Relaxed point defects in ZnSn2O5 (Cmcm)

Each is one defect in a periodic cell, named by the atoms that it adds and removes. Nearby atoms may have rearranged, and its site needn't be the most stable one. Unless it was free, the lattice is the bulk crystal's, which may come from another functional.

O in place of one Zn atom (O51Sn20Zn9, charge -1, atomic moments summing to 0.9 μB), loosely relaxed in r2SCAN:
80
Lattice="0 0 -10.2799 0 10.3262 0 9.8414 5.1631 0" pbc="T T T"
O 3.924 3.272 -9.91
O 1.982 8.397 -9.765
O 5.839 8.386 -9.788
O 0.004 3.268 -9.741
Sn 1.954 3.801 -9.602
Sn 5.872 3.78 -9.607
Sn 7.862 8.895 -9.557
Sn 3.917 8.977 -9.633
Sn 9.83 14.102 -9.587
O 7.837 13.502 -9.53
O 2.036 5.758 -9.152
O 5.728 5.722 -9.142
O 9.796 5.672 -9.075
O 7.819 10.848 -9.087
O 3.912 10.919 -9.143
O 2.326 3.116 -7.727
Zn 2.011 7.035 -7.713
Zn 5.822 7.048 -7.723
O 0.105 7.958 -7.726
O 3.904 8.071 -7.711
O 7.561 8.088 -7.727
Zn 3.882 12.202 -7.699
Zn 7.795 12.211 -7.709
O 5.751 13.198 -7.72
O 1.366 10.821 -7.224
O 0.231 0.44 -6.432
O 1.991 5.739 -6.269
O 5.702 5.704 -6.312
O 7.873 10.829 -6.312
O 4.029 10.894 -6.277
Sn 7.873 8.857 -5.892
O 7.838 13.485 -5.922
Sn 9.828 13.948 -5.856
Sn 1.964 3.773 -5.846
Sn 5.87 3.764 -5.836
Sn 3.924 8.951 -5.798
O 0.019 3.2 -5.693
O 1.978 8.356 -5.647
O 5.853 8.365 -5.636
O 3.927 3.235 -5.537
O 7.878 7.013 -4.796
O 9.794 12.283 -4.575
O 1.95 1.958 -4.469
Sn 5.899 6.582 -4.457
O 5.938 12.312 -4.51
Sn 1.953 6.572 -4.404
Sn 9.829 6.644 -4.443
Sn 7.852 11.663 -4.449
Sn 3.945 11.775 -4.416
O 3.919 7.158 -4.347
O 9.688 15 -4.105
O 1.906 4.626 -3.959
O 6.039 4.639 -3.987
O 7.866 9.717 -4.001
O 3.878 9.833 -3.947
O 3.978 2.382 -2.581
Zn 5.949 3.298 -2.574
O 1.794 7.538 -2.581
O 6.049 7.485 -2.599
O 9.721 7.471 -2.554
Zn 3.933 8.452 -2.573
O 7.911 12.617 -2.576
Zn 9.754 13.687 -2.61
Zn 1.913 3.286 -2.545
Zn 7.89 8.472 -2.524
O 1.892 4.687 -1.193
O 6.044 4.661 -1.182
O 3.928 9.859 -1.207
O 9.768 14.99 -1.196
O 7.851 9.809 -1.144
O 3.915 7.184 -0.82
O 1.938 2.014 -0.713
Sn 1.932 6.624 -0.719
Sn 5.891 6.604 -0.714
Sn 7.865 11.737 -0.651
Sn 3.926 11.799 -0.726
Sn 9.813 6.596 -0.587
O 5.923 12.333 -0.638
O 7.847 7.145 -0.51
O 9.801 12.327 -0.517

O in place of one Sn atom (O51Sn19Zn10, charge -2), loosely relaxed in r2SCAN:
80
Lattice="0 0 -10.2799 0 10.3262 0 9.8414 5.1631 0" pbc="T T T"
O 3.982 3.257 -9.869
O 1.99 8.366 -9.857
O 5.823 8.338 -9.677
Sn 2.006 3.73 -9.633
Sn 5.93 3.763 -9.595
Sn 7.85 8.836 -9.552
Sn 0.02 8.865 -9.557
Sn 3.905 8.964 -9.63
O 0.024 3.163 -9.494
O 7.891 13.487 -9.424
O 2.074 5.692 -9.197
O 5.624 5.686 -9.117
O 7.872 10.789 -9.109
O 4.017 10.891 -9.126
O 0.09 0.47 -8.925
O 2.18 2.897 -7.735
Zn 2.122 6.943 -7.745
Zn 5.828 7.073 -7.724
O 0.31 7.942 -7.747
O 7.721 7.922 -7.714
O 3.83 8.101 -7.709
Zn 7.576 12.114 -7.735
Zn 3.907 12.214 -7.707
O 5.745 13.172 -7.73
Zn 0.052 1.96 -7.618
O 0.03 3.455 -6.306
O 2.253 5.741 -6.262
O 5.85 5.729 -6.323
O 7.649 10.778 -6.335
O 3.828 10.945 -6.261
O 0.214 0.457 -6.116
O 7.844 13.455 -6.059
Sn 9.832 13.921 -5.944
Sn 1.942 3.774 -5.785
Sn 5.898 3.798 -5.844
O 5.831 8.386 -5.798
Sn 7.922 8.832 -5.829
Sn 3.926 9.016 -5.78
O 3.96 3.316 -5.648
O 1.985 8.445 -5.525
O 9.789 12.256 -4.728
O 0.352 0.58 -4.632
O 7.861 7.231 -4.592
O 5.935 12.362 -4.576
Sn 5.978 6.626 -4.463
Sn 7.842 11.691 -4.517
O 2.018 2.232 -4.383
Sn 1.982 6.645 -4.435
Sn 3.894 11.87 -4.403
O 3.977 7.202 -4.299
O 9.362 14.917 -4.168
O 6.018 4.672 -3.987
O 1.637 4.763 -3.98
O 8.025 9.807 -3.981
O 4.042 9.904 -3.937
Zn 1.498 3.302 -2.702
Zn 8.011 8.338 -2.697
Zn 5.983 3.318 -2.59
O 1.719 7.537 -2.589
Zn 4.134 8.488 -2.583
O 7.939 12.618 -2.596
Zn 9.766 13.706 -2.584
O 4.172 2.345 -2.527
O 6.064 7.49 -2.516
O 9.713 7.545 -2.238
O 1.885 4.6 -1.228
O 6.146 4.632 -1.157
O 7.84 9.684 -1.161
O 3.966 9.841 -1.192
O 9.744 14.947 -1.095
Sn 1.948 6.562 -0.774
O 3.923 7.151 -0.846
Sn 5.899 6.569 -0.679
Sn 7.894 11.629 -0.703
Sn 3.979 11.79 -0.713
O 1.987 1.905 -0.5
Sn 9.83 6.559 -0.537
O 6 12.294 -0.541
O 9.803 12.252 -0.503
O 7.841 6.983 -0.243

O in place of one Sn atom (O51Sn19Zn10, charge -1, atomic moments summing to 0.9 μB), loosely relaxed in r2SCAN:
80
Lattice="0 0 -10.2799 0 10.3262 0 9.8414 5.1631 0" pbc="T T T"
O 1.986 8.346 -9.859
O 3.984 3.238 -9.849
O 5.818 8.319 -9.66
Sn 2.011 3.719 -9.644
Sn 5.936 3.755 -9.587
Sn 7.839 8.825 -9.564
Sn 0.02 8.865 -9.562
Sn 3.901 8.953 -9.63
O 0.022 3.159 -9.521
O 7.9 13.48 -9.389
O 2.062 5.676 -9.188
O 5.654 5.676 -9.106
O 7.874 10.774 -9.102
O 3.991 10.877 -9.123
O 0.101 0.474 -8.952
Zn 2.139 6.935 -7.752
O 0.333 7.949 -7.755
Zn 0.063 2.048 -7.71
O 2.174 2.898 -7.736
Zn 5.841 7.073 -7.73
O 7.728 7.931 -7.716
O 3.823 8.094 -7.7
Zn 7.567 12.125 -7.743
Zn 3.901 12.217 -7.721
O 5.75 13.164 -7.707
O 0.028 3.394 -6.274
O 2.164 5.748 -6.254
O 5.815 5.736 -6.316
O 7.764 10.828 -6.331
O 3.809 10.948 -6.267
O 0.158 0.49 -6.15
Sn 0.018 8.718 -5.963
O 7.874 13.526 -6.013
Sn 1.933 3.763 -5.779
Sn 5.891 3.803 -5.841
O 5.847 8.405 -5.8
Sn 7.921 8.856 -5.843
Sn 3.938 9.019 -5.79
O 3.943 3.328 -5.615
O 1.987 8.46 -5.512
O 0.015 0.777 -4.771
O 7.857 7.235 -4.6
O 5.938 12.358 -4.614
O 9.778 12.377 -4.571
Sn 5.965 6.63 -4.464
Sn 7.839 11.701 -4.493
O 1.995 2.171 -4.386
Sn 1.995 6.635 -4.417
Sn 3.901 11.86 -4.403
O 3.977 7.202 -4.323
O 9.612 15.079 -4.173
O 1.65 4.745 -3.975
O 6.086 4.674 -3.988
O 8.015 9.809 -3.987
O 4.055 9.895 -3.944
Zn 1.49 3.28 -2.697
Zn 8.026 8.343 -2.691
Zn 5.951 3.327 -2.588
O 1.761 7.508 -2.572
Zn 4.176 8.489 -2.582
O 7.896 12.606 -2.575
O 4.188 2.329 -2.532
O 6.056 7.485 -2.525
Zn 9.764 13.503 -2.449
O 9.713 7.509 -2.281
O 1.889 4.589 -1.23
O 6.137 4.621 -1.152
O 7.835 9.679 -1.167
O 3.979 9.83 -1.19
O 9.732 14.922 -1.126
Sn 1.973 6.542 -0.761
O 3.936 7.137 -0.829
Sn 5.9 6.556 -0.677
Sn 7.872 11.612 -0.685
Sn 3.979 11.78 -0.711
Sn 9.832 6.538 -0.57
O 9.793 12.254 -0.554
O 1.983 1.907 -0.533
O 5.994 12.286 -0.505
O 7.847 6.987 -0.277

Zn in place of one O atom (O49Sn20Zn11, charge +2), loosely relaxed in r2SCAN:
80
Lattice="0 0 -10.2799 0 10.3262 0 9.8414 5.1631 0" pbc="T T T"
O 6.089 8.331 -9.762
O 7.868 13.495 -9.795
Sn 5.882 3.751 -9.658
Sn 8.17 8.809 -9.692
Sn 1.891 3.672 -9.594
Sn 0.012 8.883 -9.612
Sn 4.063 8.867 -9.602
O 3.883 3.167 -9.53
O 1.999 8.285 -9.508
O 6.078 5.674 -9.164
O 9.637 5.695 -9.238
O 3.989 10.804 -9.105
O 8.226 10.842 -9.071
O 1.644 5.651 -9.047
O 1.542 2.881 -7.764
O 5.958 13.182 -7.757
Zn 0.006 5.793 -7.748
Zn 9.687 6.908 -7.744
Zn 6.082 7.004 -7.748
Zn 2.336 7.06 -7.736
O 4.129 7.937 -7.741
Zn 4.121 12.149 -7.728
Zn 7.652 12.255 -7.732
O 9.667 13.09 -7.734
O 7.93 7.985 -7.643
O 1.61 5.636 -6.431
O 8.212 10.835 -6.375
O 6.074 5.681 -6.32
O 9.723 5.658 -6.312
O 4.104 10.79 -6.342
O 3.904 3.152 -6.057
O 1.959 8.271 -5.958
Sn 1.925 3.661 -5.888
Sn 3.971 8.863 -5.864
Sn 5.865 3.76 -5.847
Sn 7.878 8.889 -5.778
Sn 9.828 14.051 -5.847
O 5.936 8.326 -5.703
O 7.846 13.473 -5.708
O 9.808 8.363 -5.533
O 2.008 1.883 -4.755
O 3.901 7.023 -4.811
O 5.852 12.306 -4.584
Sn 1.967 6.529 -4.513
Sn 5.881 6.552 -4.465
O 0.024 7.151 -4.453
Sn 3.922 11.66 -4.488
Sn 7.861 11.774 -4.455
Sn 0.01 1.389 -4.447
O 7.856 7.153 -4.311
O 2.157 4.596 -4.08
O 5.727 4.61 -4.001
O 3.803 9.724 -4.018
O 0.065 9.763 -3.995
O 7.676 9.858 -3.997
O 0.315 2.265 -2.622
O 3.855 2.251 -2.573
Zn 2.05 3.332 -2.61
Zn 5.866 3.262 -2.604
O 2.095 7.385 -2.598
O 5.67 7.477 -2.601
Zn 0.051 8.377 -2.617
Zn 3.862 8.454 -2.581
Zn 7.633 8.48 -2.605
O 7.804 12.667 -2.587
O 5.744 4.612 -1.214
O 0.221 9.692 -1.21
O 3.899 9.75 -1.155
O 7.884 9.828 -1.204
O 1.976 4.604 -1.126
O 7.898 7.072 -1.027
Sn 9.838 6.452 -0.868
Sn 1.978 6.562 -0.677
Sn 5.918 6.558 -0.733
O 0.034 7.15 -0.705
Sn 3.892 11.697 -0.668
Sn 7.879 11.748 -0.715
O 5.864 12.267 -0.573
O 1.898 1.916 -0.413
O 3.936 7.041 -0.399

Zn in place of one O atom (O49Sn20Zn11, charge +4), loosely relaxed in r2SCAN:
80
Lattice="0 0 -10.2799 0 10.3262 0 9.8414 5.1631 0" pbc="T T T"
O 5.906 8.336 -9.87
O 7.826 13.524 -9.919
Sn 5.897 3.783 -9.675
Sn 7.811 8.946 -9.657
O 9.728 8.106 -9.555
Sn 3.931 8.838 -9.638
Sn 9.801 13.821 -9.631
O 3.966 3.088 -9.541
Sn 1.976 3.637 -9.531
O 1.937 8.266 -9.462
O 6.145 5.706 -9.193
O 7.772 10.885 -9.193
O 1.887 5.583 -9.091
O 4.055 10.771 -9.137
Zn 2.166 6.989 -7.753
Zn 5.915 6.986 -7.763
Zn 4.478 12.1 -7.825
O 1.821 2.72 -7.673
O 4.078 7.95 -7.744
O 7.713 8.113 -7.713
Zn 7.829 12.155 -7.748
O 6.072 13.237 -7.739
O 9.544 13.251 -7.738
Zn 9.548 7.341 -7.647
Zn 2.018 11.182 -6.832
O 0.115 0.517 -6.606
O 3.852 10.814 -6.44
O 1.928 5.711 -6.341
O 5.951 5.732 -6.31
O 7.753 10.931 -6.285
O 1.935 8.403 -6.004
O 3.96 3.127 -5.871
Sn 1.988 3.785 -5.892
Sn 3.941 8.84 -5.861
Sn 9.79 14.049 -5.857
Sn 5.894 3.804 -5.816
O 9.765 8.365 -5.802
Sn 7.794 9.006 -5.784
O 5.889 8.379 -5.627
O 7.837 13.605 -5.581
O 1.949 1.831 -4.949
O 0.015 7.188 -4.58
O 3.855 7.152 -4.587
Sn 1.928 6.552 -4.467
Sn 5.853 6.587 -4.451
Sn 9.803 6.643 -4.499
Sn 3.931 11.752 -4.452
O 7.855 7.181 -4.426
Sn 7.861 11.81 -4.432
O 5.861 12.342 -4.432
O 3.852 9.81 -4.065
O 1.985 4.598 -4.04
O 5.758 4.663 -3.969
O 0.048 9.869 -4.047
O 7.883 9.871 -3.947
O 0.315 2.322 -2.692
O 3.693 2.242 -2.586
Zn 5.926 3.298 -2.597
Zn 2.062 3.372 -2.605
O 1.928 7.447 -2.567
O 5.747 7.536 -2.602
Zn 0.037 8.511 -2.578
Zn 3.833 8.469 -2.636
Zn 7.579 8.52 -2.609
O 7.948 12.75 -2.591
O 5.658 4.639 -1.222
O 3.735 9.736 -1.188
O 8.006 9.794 -1.217
O 1.874 4.499 -1.104
Sn 0.002 1.552 -0.891
O 7.877 7.15 -0.885
O 0.05 9.904 -0.905
Sn 5.872 6.563 -0.767
Sn 7.821 11.734 -0.793
O 5.836 12.308 -0.811
Sn 1.96 6.447 -0.695
O 0.016 7.095 -0.662
Sn 3.89 11.672 -0.714
O 3.877 7.058 -0.523
O 1.924 1.82 -0.308

Zn in place of one O atom (O49Sn20Zn11, charge +3, atomic moments summing to 0.7 μB), loosely relaxed in r2SCAN:
80
Lattice="0 0 -10.2799 0 10.3262 0 9.8414 5.1631 0" pbc="T T T"
O 5.898 8.359 -9.868
O 7.83 13.544 -9.869
Sn 5.906 3.789 -9.669
Sn 7.814 8.944 -9.664
O 3.967 3.111 -9.553
O 9.735 8.122 -9.569
Sn 3.922 8.847 -9.621
Sn 9.809 14.065 -9.566
Sn 1.967 3.654 -9.546
O 1.951 8.269 -9.484
O 6.098 5.719 -9.186
O 7.742 10.873 -9.178
O 1.888 5.588 -9.075
O 3.958 10.791 -9.11
Zn 4.47 12.113 -7.81
O 1.828 2.71 -7.694
Zn 2.059 7.024 -7.746
Zn 5.898 6.984 -7.747
Zn 9.542 7.272 -7.692
O 4.071 7.951 -7.732
O 7.713 8.089 -7.721
Zn 7.859 12.146 -7.746
O 9.619 13.129 -7.711
O 6.072 13.229 -7.734
Zn 2.025 11.156 -6.9
O 0.127 0.496 -6.598
O 3.854 10.797 -6.428
O 1.928 5.7 -6.34
O 5.966 5.719 -6.301
O 7.725 10.91 -6.283
O 1.944 8.377 -5.965
O 3.962 3.112 -5.898
Sn 1.983 3.768 -5.911
Sn 9.79 14.018 -5.874
Sn 5.897 3.787 -5.815
O 9.771 8.341 -5.827
Sn 3.941 8.825 -5.848
Sn 7.806 8.982 -5.795
O 5.893 8.37 -5.621
O 7.833 13.585 -5.579
O 1.955 1.819 -4.964
O 3.87 7.126 -4.585
O 0.009 7.16 -4.574
Sn 1.933 6.54 -4.464
Sn 9.815 6.63 -4.503
Sn 3.921 11.734 -4.454
Sn 5.866 6.577 -4.442
O 7.863 7.162 -4.444
Sn 7.855 11.789 -4.429
O 5.852 12.322 -4.438
O 2.002 4.577 -4.051
O 0.048 9.851 -4.081
O 5.746 4.648 -3.968
O 3.854 9.794 -4.048
O 7.91 9.848 -3.956
O 0.298 2.333 -2.694
O 3.708 2.254 -2.593
Zn 5.925 3.285 -2.589
Zn 2.052 3.379 -2.586
O 1.935 7.441 -2.57
O 5.764 7.54 -2.605
Zn 0.03 8.51 -2.589
Zn 3.819 8.459 -2.608
Zn 7.598 8.535 -2.592
O 7.931 12.731 -2.591
O 5.693 4.646 -1.224
O 3.789 9.755 -1.176
O 8.021 9.831 -1.21
O 1.87 4.552 -1.11
O 0.056 9.887 -1.098
Sn 9.836 6.677 -0.891
O 7.867 7.172 -0.874
Sn 5.865 6.575 -0.762
O 5.844 12.31 -0.787
Sn 1.926 6.505 -0.653
Sn 3.893 11.69 -0.704
Sn 7.859 11.776 -0.749
O 0.009 7.207 -0.593
O 3.876 7.075 -0.55
O 1.93 1.866 -0.368

Zn in place of one Sn atom (O50Sn19Zn11, charge -2), relaxed in r2SCAN:
80
Lattice="0 0 -10.2799 0 10.3262 0 9.8414 5.1631 0" pbc="T T T"
O 5.87 8.387 -9.851
O 3.978 3.219 -9.843
Sn 1.988 3.708 -9.574
Sn 5.907 3.768 -9.619
O 1.998 8.305 -9.595
Sn 3.939 8.93 -9.618
Sn 7.857 8.875 -9.576
O 7.846 13.47 -9.609
O 0 3.155 -9.519
Sn 0.001 8.875 -9.527
O 2.047 5.665 -9.116
O 5.764 5.709 -9.149
O 7.794 10.833 -9.118
O 4.089 10.87 -9.149
O 9.831 5.655 -9.044
O 2.218 2.828 -7.73
Zn 1.992 7.025 -7.693
Zn 5.849 7.023 -7.722
O 7.621 7.999 -7.73
O 4.046 8.067 -7.711
Zn 3.994 12.186 -7.722
Zn 7.85 12.19 -7.691
O 9.838 13.105 -7.69
O 5.81 13.229 -7.711
Zn 9.833 7.027 -7.633
O 9.84 8.644 -6.373
O 2.253 5.677 -6.318
O 5.874 5.739 -6.28
O 9.832 5.697 -6.279
O 7.588 10.847 -6.313
O 3.977 10.898 -6.281
Sn 1.926 3.732 -5.851
Sn 5.882 3.796 -5.792
O 2.02 8.331 -5.827
Sn 7.915 8.902 -5.848
Sn 0.002 8.957 -5.821
Sn 3.961 8.955 -5.794
O 7.822 13.5 -5.811
O 3.944 3.254 -5.598
O 5.902 8.421 -5.59
O 0.002 7.049 -4.814
O 1.868 2.052 -4.573
O 7.971 7.224 -4.557
Sn 1.966 6.579 -4.496
Sn 7.877 11.749 -4.492
Sn 6.001 6.646 -4.431
O 3.949 7.182 -4.373
Sn 3.838 11.806 -4.433
O 5.89 12.346 -4.36
Zn 9.836 6.409 -4.326
O 1.757 4.66 -4.004
O 0.01 9.673 -3.959
O 8.088 9.83 -4.003
O 5.989 4.694 -3.945
O 3.843 9.854 -3.948
O 3.809 2.363 -2.555
Zn 1.795 3.259 -2.65
Zn 5.932 3.268 -2.592
O 1.831 7.426 -2.576
O 6.014 7.533 -2.555
Zn 3.911 8.431 -2.594
Zn 8.06 8.429 -2.648
O 8.022 12.599 -2.575
Zn 0.011 8.461 -2.532
O 0.007 2.284 -2.437
O 1.888 4.57 -1.169
O 6.021 4.642 -1.194
O 7.962 9.74 -1.17
O 3.816 9.802 -1.194
O 0.01 9.748 -1.087
O 3.907 7.141 -0.752
O 5.935 12.305 -0.765
Sn 1.953 6.518 -0.699
Sn 5.912 6.593 -0.727
Sn 7.893 11.688 -0.702
Sn 3.931 11.753 -0.725
Sn 0.001 1.379 -0.621
O 0.004 7.089 -0.467
O 7.878 7.071 -0.461
O 1.966 1.9 -0.443

Zn in place of one Sn atom (O50Sn19Zn11, charge -1, atomic moments summing to 0.9 μB), loosely relaxed in r2SCAN:
80
Lattice="0 0 -10.2799 0 10.3262 0 9.8414 5.1631 0" pbc="T T T"
O 5.868 8.384 -9.852
O 3.977 3.216 -9.845
Sn 1.995 3.712 -9.573
Sn 5.907 3.77 -9.623
O 1.995 8.305 -9.595
Sn 3.938 8.932 -9.62
Sn 7.847 8.879 -9.574
O 7.848 13.471 -9.612
O -0.001 3.131 -9.479
Sn 0.001 8.854 -9.533
O 5.759 5.709 -9.151
O 4.093 10.871 -9.151
O 2.042 5.668 -9.125
O 7.796 10.836 -9.128
O 9.837 5.637 -8.987
O 2.207 2.821 -7.728
Zn 2.026 7.027 -7.706
Zn 5.84 7.016 -7.723
Zn 9.834 7.058 -7.661
O 7.632 7.987 -7.728
O 4.04 8.064 -7.709
Zn 3.999 12.18 -7.723
Zn 7.808 12.193 -7.707
O 9.834 13.113 -7.688
O 5.812 13.228 -7.71
O 2.227 5.686 -6.319
O 5.885 5.736 -6.279
O 9.838 5.705 -6.256
O 9.84 8.587 -6.35
O 3.965 10.896 -6.281
O 7.615 10.854 -6.317
Sn 1.932 3.739 -5.854
Sn 7.909 8.906 -5.853
Sn 5.877 3.793 -5.791
O 2.014 8.336 -5.819
Sn 0.001 8.895 -5.829
Sn 3.966 8.953 -5.792
O 7.829 13.505 -5.804
O 3.937 3.25 -5.593
O 5.909 8.417 -5.587
O 0.002 7.073 -4.755
O 1.852 2.045 -4.584
O 7.993 7.212 -4.573
Sn 1.977 6.574 -4.487
Sn 7.867 11.742 -4.484
Sn 6.006 6.641 -4.429
O 3.953 7.183 -4.372
Sn 3.837 11.801 -4.431
O 5.889 12.346 -4.364
Zn 0.003 1.29 -4.324
O 1.752 4.655 -4.007
O 0.009 9.718 -3.991
O 8.092 9.823 -4.006
O 5.991 4.691 -3.947
O 3.842 9.851 -3.948
O 3.79 2.362 -2.559
Zn 1.801 3.265 -2.647
Zn 5.92 3.274 -2.592
O 1.82 7.446 -2.581
O 6.039 7.53 -2.559
Zn 3.925 8.436 -2.591
Zn 8.051 8.433 -2.646
O 8.032 12.617 -2.582
O 0.005 2.26 -2.455
Zn 0.009 8.473 -2.54
O 1.863 4.567 -1.168
O 6.029 4.643 -1.196
O 7.984 9.735 -1.169
O 3.805 9.803 -1.194
O 0.007 9.768 -1.08
O 3.908 7.142 -0.768
O 5.934 12.306 -0.781
Sn 1.955 6.52 -0.71
Sn 5.914 6.591 -0.729
Sn 7.89 11.688 -0.713
Sn 3.929 11.751 -0.729
Sn 0.001 1.391 -0.605
O 0.003 7.107 -0.494
O 1.956 1.898 -0.43
O 7.888 7.066 -0.443

Sn in place of one O atom (O49Sn21Zn10, charge +2), loosely relaxed in r2SCAN:
80
Lattice="0 0 -10.2799 0 10.3262 0 9.8414 5.1631 0" pbc="T T T"
O 0.01 6.898 -10.243
O 3.938 3.265 -9.95
O 5.88 8.409 -9.831
Sn 5.875 3.824 -9.653
O 2 8.407 -9.739
Sn 1.998 3.722 -9.65
Sn 3.925 8.981 -9.624
Sn 7.847 8.957 -9.574
O 7.811 13.525 -9.47
O 0.092 0.766 -9.169
Sn 0.036 9.02 -9.203
O 3.976 10.936 -9.171
O 5.54 5.763 -9.111
O 7.571 10.881 -9.07
O 0.033 3.863 -9.041
O 2.274 5.683 -9.034
Sn 0.3 5.898 -8.042
Zn 0.059 2.043 -7.713
O 2.163 2.896 -7.712
O 5.596 2.968 -7.732
Zn 6.069 7.071 -7.709
O 7.751 8.024 -7.716
O 4.137 8.067 -7.721
Zn 7.232 12.145 -7.662
Zn 3.858 12.163 -7.703
Zn 3.62 6.119 -7.618
O 0.145 0.591 -6.411
O 2.174 5.635 -6.371
O 5.391 5.746 -6.36
O 7.601 10.822 -6.291
O 4.031 10.922 -6.259
O 7.782 13.503 -6.056
Sn 9.839 14.088 -6.095
O 9.838 8.389 -5.906
Sn 1.982 3.707 -5.758
Sn 5.855 3.821 -5.807
Sn 7.824 8.896 -5.814
Sn 3.9 8.978 -5.813
O 1.981 8.362 -5.729
O 5.837 8.383 -5.611
O 3.941 3.24 -5.502
O 9.785 12.242 -4.921
O 7.839 7.04 -4.835
Sn 9.797 6.528 -4.552
O 1.914 1.999 -4.476
Sn 1.893 6.635 -4.486
Sn 7.887 11.727 -4.456
Sn 5.857 6.657 -4.421
Sn 3.943 11.785 -4.383
O 5.961 12.399 -4.361
O 3.87 7.186 -4.293
O 9.7 14.892 -4.15
O 1.78 4.699 -3.983
O 6.084 4.725 -4.006
O 8.003 9.78 -3.981
O 3.862 9.848 -3.947
O 3.858 2.436 -2.568
Zn 6.006 3.348 -2.579
Zn 1.949 3.38 -2.564
O 9.661 7.344 -2.639
O 1.662 7.485 -2.57
O 6.114 7.55 -2.574
Zn 3.859 8.477 -2.577
Zn 9.799 13.738 -2.639
Zn 7.933 8.541 -2.52
O 8.099 12.609 -2.544
O 6.135 4.743 -1.179
O 3.873 9.867 -1.21
O 1.791 4.721 -1.134
O 8.065 9.856 -1.107
O 9.731 14.739 -0.993
O 3.912 7.205 -0.851
Sn 9.794 6.377 -0.841
Sn 3.94 11.799 -0.76
O 5.949 12.406 -0.78
O 1.829 2.063 -0.677
Sn 1.936 6.673 -0.683
Sn 5.91 6.672 -0.723
Sn 7.909 11.809 -0.621
O 7.961 7.188 -0.428

Sn in place of one O atom (O49Sn21Zn10, charge +4), loosely relaxed in r2SCAN:
80
Lattice="0 0 -10.2799 0 10.3262 0 9.8414 5.1631 0" pbc="T T T"
O 3.902 3.185 -9.857
O 1.953 8.379 -9.867
Sn 5.859 3.626 -9.662
Sn 1.994 3.787 -9.642
Sn 3.898 8.936 -9.646
Sn 9.818 13.882 -9.582
O 0.081 2.942 -9.525
O 5.859 8.261 -9.508
Sn 7.856 8.828 -9.538
O 7.848 13.362 -9.539
O 1.984 5.721 -9.168
O 3.72 10.872 -9.178
O 7.975 10.757 -9.106
O 5.946 5.613 -9.049
Sn 7.88 5.644 -7.888
O 2.131 2.961 -7.701
Zn 1.939 6.992 -7.729
Zn 5.364 7.037 -7.725
O 7.986 7.814 -7.701
O 0.216 8.063 -7.69
O 3.714 8.069 -7.72
Zn 7.722 12.141 -7.742
Zn 3.911 12.154 -7.745
O 5.764 13.129 -7.745
Zn 0.33 2.163 -7.585
O 6.244 5.644 -6.49
O 9.785 5.73 -6.429
O 2.091 5.778 -6.266
O 7.902 10.832 -6.35
O 3.841 10.9 -6.297
O 5.861 8.268 -5.964
O 7.903 13.516 -5.982
Sn 5.907 3.688 -5.854
Sn 7.848 8.906 -5.876
O 0.058 3.23 -5.814
Sn 2.033 3.854 -5.764
Sn 0.036 8.904 -5.784
Sn 3.926 8.973 -5.802
O 3.949 3.237 -5.641
O 1.987 8.453 -5.537
O 7.879 7.14 -4.742
O 5.958 12.325 -4.597
Sn 0.003 1.474 -4.481
Sn 5.953 6.594 -4.48
O 4.007 7.17 -4.487
Sn 7.891 11.719 -4.481
O 9.82 12.349 -4.519
O 1.963 2.038 -4.423
Sn 1.989 6.651 -4.411
Sn 3.963 11.768 -4.446
O 5.945 4.663 -4.068
O 4.122 9.838 -3.968
O 7.777 9.787 -4.038
O 9.749 15.028 -3.961
O 1.95 4.717 -3.93
O 9.581 7.531 -2.653
O 4.052 2.375 -2.592
Zn 5.978 3.315 -2.628
Zn 2.191 3.356 -2.594
O 6.057 7.432 -2.564
O 1.966 7.582 -2.568
Zn 3.956 8.457 -2.608
Zn 7.777 8.516 -2.643
O 7.848 12.618 -2.571
Zn 9.79 13.662 -2.529
O 1.803 4.643 -1.197
O 5.993 4.602 -1.16
O 4.106 9.774 -1.205
O 7.918 9.655 -1.121
Sn 9.826 6.716 -0.868
O 9.758 15.077 -0.905
O 1.946 1.992 -0.825
Sn 1.974 6.586 -0.758
Sn 3.929 11.708 -0.767
Sn 5.914 6.542 -0.703
Sn 7.862 11.619 -0.716
O 9.8 12.328 -0.703
O 3.971 7.112 -0.647
O 5.917 12.199 -0.553
O 7.888 6.966 -0.272
